Relaxed structures: I-42d MgGeAs2(100) on P63mc ZnO(10-10)

1 cell of MgGeAs2(100) on 4 of ZnO(10-10), with [010] along [1-21-3]; the film is strained by +4.9% and −2.5% in the plane and −1.3% along its normal. The learned potential PET-MAD placed the film on the substrate, for up to three pairs of terminations. DFT then relaxed up to 6 Å on each side of the interface, with the rest of the substrate held and the rest of the film rigid, and the same atoms of each slab alone.

The strained slab of I-42d MgGeAs2(100) alone (32 As, 16 Ge and 16 Mg atoms), relaxed in r2SCAN+rVV10:
64
Lattice="3.232 5.2019 0 -9.6961 5.2019 0 0 0 38.4" pbc="T T F"
As -1.873 5.932 7.418
As -5.516 3.152 7.579
Ge -3.517 4.657 8.93
Ge -4.467 8.162 8.858
Mg 0.153 5.819 9.042
Mg -7.023 7.279 9.235
As -7.864 5.016 10.233
As -2.688 2.802 10.301
As 1.216 3.897 10.452
As -3.926 6.454 10.512
Mg -1.677 7.195 11.741
Ge -0.82 3.261 11.797
Ge -6.5 9.83 11.784
Mg -5.953 5.785 11.899
As -0.438 1.335 13.183
As -1.356 5.102 13.327
As -5.99 7.965 13.323
As -5.29 3.933 13.456
Mg 0.757 5.885 14.721
Mg -8.1 7.184 14.723
Ge -4.064 8.492 14.749
Ge -3.287 4.577 14.75
As -3.67 6.536 16.117
As -2.758 2.764 16.258
As -7.82 5.102 16.262
As 1.175 3.933 16.391
Ge -0.832 3.29 17.684
Mg -5.707 5.885 17.655
Mg -1.636 7.184 17.658
Ge -6.519 9.779 17.685
As -0.438 1.335 19.052
As -1.356 5.102 19.196
As -5.99 7.965 19.193
As -5.29 3.933 19.326
Ge -3.287 4.577 20.62
Mg 0.757 5.885 20.59
Mg -8.1 7.184 20.593
Ge -4.064 8.492 20.619
As -3.67 6.536 21.987
As -2.758 2.764 22.127
As -7.82 5.102 22.131
As 1.175 3.933 22.26
Mg -5.707 5.885 23.525
Mg -1.636 7.184 23.528
Ge -0.832 3.29 23.553
Ge -6.519 9.779 23.554
As -0.438 1.335 24.922
As -1.356 5.102 25.066
As -5.99 7.965 25.062
As -5.29 3.933 25.195
Mg 0.726 6.104 26.317
Ge -3.314 4.546 26.529
Mg -8.106 7.13 26.503
Ge -4.054 8.496 26.496
As 1.214 4.156 27.833
As -3.664 6.529 27.919
As -2.631 2.832 28.108
As -7.842 4.978 28.122
Mg -1.222 6.351 28.941
Mg -6.005 6.447 29.183
Ge -0.668 3.763 29.401
Ge -6.725 9.934 29.443
As 0.188 1.919 30.812
As -7.159 7.915 31.005

The interface (32 As, 16 Ge, 16 Mg, 64 O and 64 Zn atoms), relaxed in r2SCAN+rVV10:
192
Lattice="3.232 5.2019 0 -9.6961 5.2019 0 0 0 57.6" pbc="T T F"
O -4.851 3.217 6.839
O -1.619 3.217 6.839
O 1.613 3.217 6.839
O -4.851 8.418 6.839
Zn -8.087 5.027 7.163
Zn -4.855 5.027 7.163
Zn -1.623 5.027 7.163
Zn 1.609 5.027 7.163
Zn -3.235 2.608 7.641
Zn -0.003 2.608 7.641
Zn -6.467 7.81 7.641
Zn -3.235 7.809 7.641
O -0.007 0.644 7.768
O -6.471 5.846 7.768
O -3.239 5.846 7.768
O -0.007 5.846 7.768
O -3.233 3.235 9.598
O -0.001 3.235 9.598
O -6.465 8.436 9.598
O -3.233 8.436 9.598
Zn -6.466 5.194 9.67
Zn -3.233 5.194 9.67
Zn -0.001 5.194 9.67
Zn -6.466 10.396 9.67
Zn -4.849 2.624 10.515
Zn -1.617 2.625 10.515
Zn 1.615 2.624 10.515
O -8.081 5.846 10.547
O -4.849 5.846 10.547
O -1.617 5.846 10.547
O 1.615 5.846 10.547
Zn -4.849 7.826 10.515
O -4.848 3.228 12.401
O -1.616 3.228 12.401
O 1.616 3.228 12.401
Zn -8.08 5.204 12.401
Zn -4.848 5.204 12.401
Zn -1.616 5.204 12.401
Zn 1.616 5.204 12.401
O -4.848 8.43 12.401
O 0 0.627 13.334
Zn -3.232 2.603 13.334
Zn 0 2.603 13.334
O -6.464 5.829 13.334
O -3.232 5.829 13.334
O 0 5.829 13.334
Zn -6.464 7.805 13.334
Zn -3.232 7.805 13.334
Zn 0 0.002 15.2
O -3.232 3.228 15.2
O 0 3.228 15.2
Zn -6.464 5.204 15.2
Zn -3.232 5.204 15.2
Zn 0 5.204 15.2
O -6.464 8.43 15.2
O -3.232 8.43 15.2
Zn -4.848 2.603 16.133
Zn -1.616 2.603 16.133
Zn 1.616 2.603 16.133
O -8.08 5.829 16.133
O -4.848 5.829 16.133
O -1.616 5.829 16.133
O 1.616 5.829 16.133
Zn -4.848 7.805 16.133
O -4.848 3.228 17.999
O -1.616 3.228 17.999
O 1.616 3.228 17.999
Zn -8.08 5.204 17.999
Zn -4.848 5.204 17.999
Zn -1.616 5.204 17.999
Zn 1.616 5.204 17.999
O -4.848 8.43 17.999
O 0 0.627 18.932
Zn -3.232 2.603 18.932
Zn 0 2.603 18.932
O -6.464 5.829 18.932
O -3.232 5.829 18.932
O 0 5.829 18.932
Zn -6.464 7.805 18.932
Zn -3.232 7.805 18.932
Zn 0 0.002 20.798
O -3.232 3.228 20.798
O 0 3.228 20.798
Zn -6.464 5.204 20.798
Zn -3.232 5.204 20.798
Zn 0 5.204 20.798
O -6.464 8.43 20.798
O -3.232 8.43 20.798
Zn -4.848 2.603 21.731
Zn -1.616 2.603 21.731
Zn 1.616 2.603 21.731
O -8.08 5.829 21.731
O -4.848 5.829 21.731
O -1.616 5.829 21.731
O 1.616 5.829 21.731
Zn -4.848 7.805 21.731
Zn -1.572 5.128 23.536
O -4.788 3.22 23.593
O -1.62 3.167 23.634
O 1.581 3.233 23.61
Zn -8.058 5.21 23.602
Zn -4.897 5.184 23.562
Zn 1.634 5.217 23.62
O -4.87 8.434 23.588
O -3.222 5.833 24.343
Zn -3.208 7.797 24.416
O 0.036 0.64 24.521
O -0.024 5.758 24.54
Zn -6.508 7.814 24.522
Zn -3.223 2.514 24.585
Zn 0.003 2.616 24.636
O -6.448 5.835 24.567
Zn -3.181 5.049 26.061
O -3.19 8.441 26.258
Zn -0.162 5.154 26.439
Zn -9.591 5.281 26.392
O -6.45 8.451 26.39
O -3.22 3.122 26.496
O -0.106 3.122 26.546
Zn -6.326 5.202 26.451
Zn -4.81 7.699 26.956
O 1.59 5.522 27.193
O -4.613 5.832 27.245
O -1.779 5.808 27.256
O -7.977 5.674 27.405
Zn -1.692 7.781 27.377
Zn 1.599 3.357 27.532
Zn -1.639 2.251 27.553
Mg -3.107 5.234 28.624
Ge -7.891 5.467 29.225
As -5.66 4.151 29.331
As -7.623 7.949 29.784
As -2.068 2.932 29.922
As -2.813 7.144 30.342
Ge 0.069 2.99 31.202
Mg -5.958 9.458 31.245
Ge -0.616 7.031 31.33
Mg -4.757 5.581 31.434
As -0.184 4.992 32.592
As 0.596 1.207 32.816
As -4.358 3.557 32.972
As -5.17 7.632 32.953
Mg -2.317 4.386 34.247
Mg 1.755 5.685 34.25
Ge -7.138 6.993 34.276
Ge -3.129 8.28 34.277
As -6.744 5.037 35.644
As 2.034 3.603 35.788
As -2.6 6.467 35.784
As -1.899 2.434 35.917
Ge 0.103 3.078 37.212
Mg -4.709 5.685 37.185
Ge -0.674 6.993 37.21
Mg -5.549 9.588 37.182
As -0.28 5.037 38.579
As 0.632 1.265 38.719
As -4.43 3.603 38.723
As -5.131 7.636 38.852
Mg -2.317 4.386 40.117
Mg 1.755 5.685 40.12
Ge -7.138 6.993 40.145
Ge -3.129 8.28 40.146
As -6.744 5.037 41.513
As 2.034 3.603 41.658
As -2.6 6.467 41.654
As -1.899 2.434 41.787
Ge 0.103 3.078 43.081
Mg -4.709 5.685 43.054
Ge -0.674 6.993 43.08
Mg -5.549 9.588 43.051
As -0.28 5.037 44.448
As 0.632 1.265 44.589
As -4.43 3.603 44.593
As -5.131 7.636 44.722
Mg -2.317 4.386 45.986
Mg 1.755 5.685 45.989
Ge -7.138 6.993 46.015
Ge -3.129 8.28 46.016
As -6.76 5.03 47.411
As 2.046 3.613 47.528
As -2.622 6.48 47.52
As -1.815 2.426 47.621
Ge -0.595 6.91 48.818
Ge 0.184 3.022 49.026
Mg -4.726 5.673 48.98
Mg -5.61 9.709 49.026
As -0.564 4.965 50.319
Ge -3.161 8.012 50.446
As -4.186 3.499 50.503
As -8.813 6.58 50.639
Mg -1.592 0.997 50.688
As -5.305 7.586 50.784

The strained slab of I-42d MgGeAs2(100) alone (32 As, 16 Ge and 16 Mg atoms), relaxed in r2SCAN+rVV10:
64
Lattice="3.232 5.2019 0 -9.6961 5.2019 0 0 0 35.84" pbc="T T F"
Ge -8.324 6.783 6.639
Mg -2.051 4.41 7.868
As -2.549 6.819 8.185
As -6.902 5.888 8.311
As -1.73 1.988 8.494
As -7.598 8.275 8.476
Mg -4.511 5.803 9.721
Mg -5.479 9.613 9.7
Ge -0.703 6.913 9.766
Ge 0.067 2.955 9.925
As -0.252 4.992 11.204
As -4.405 3.611 11.253
As 0.665 1.172 11.397
As -5.097 7.655 11.434
Mg -2.284 4.37 12.72
Mg 1.787 5.669 12.723
Ge -7.105 6.978 12.748
Ge -3.096 8.264 12.749
As -6.712 5.022 14.117
As 2.067 3.587 14.261
As -2.567 6.451 14.257
As -1.867 2.418 14.39
Ge 0.136 3.062 15.684
Mg -4.677 5.669 15.657
Ge -0.641 6.978 15.683
Mg -5.516 9.572 15.654
As -0.248 5.022 17.051
As 0.665 1.249 17.192
As -4.397 3.587 17.195
As -5.099 7.62 17.325
Mg -2.284 4.37 18.589
Mg 1.787 5.669 18.592
Ge -7.105 6.978 18.618
Ge -3.096 8.264 18.619
As -6.712 5.022 19.986
As 2.067 3.587 20.13
As -2.567 6.451 20.127
As -1.867 2.418 20.259
Mg -4.677 5.669 21.527
Mg -5.516 9.572 21.524
Ge 0.136 3.062 21.553
Ge -0.641 6.978 21.552
As -0.248 5.022 22.921
As 0.665 1.249 23.061
As -4.397 3.587 23.065
As -5.099 7.62 23.194
Mg -2.284 4.37 24.459
Mg 1.787 5.669 24.462
Ge -7.105 6.978 24.487
Ge -3.096 8.264 24.488
As -6.728 5.014 25.884
As 2.078 3.597 26
As -2.59 6.464 25.992
As -1.783 2.411 26.094
Ge -0.563 6.894 27.291
Ge 0.217 3.007 27.498
Mg -4.693 5.658 27.453
Mg -5.577 9.693 27.498
As -0.532 4.949 28.791
Ge -3.129 7.996 28.918
As -4.153 3.484 28.975
As -8.781 6.564 29.111
Mg -1.559 0.981 29.16
As -5.273 7.57 29.256
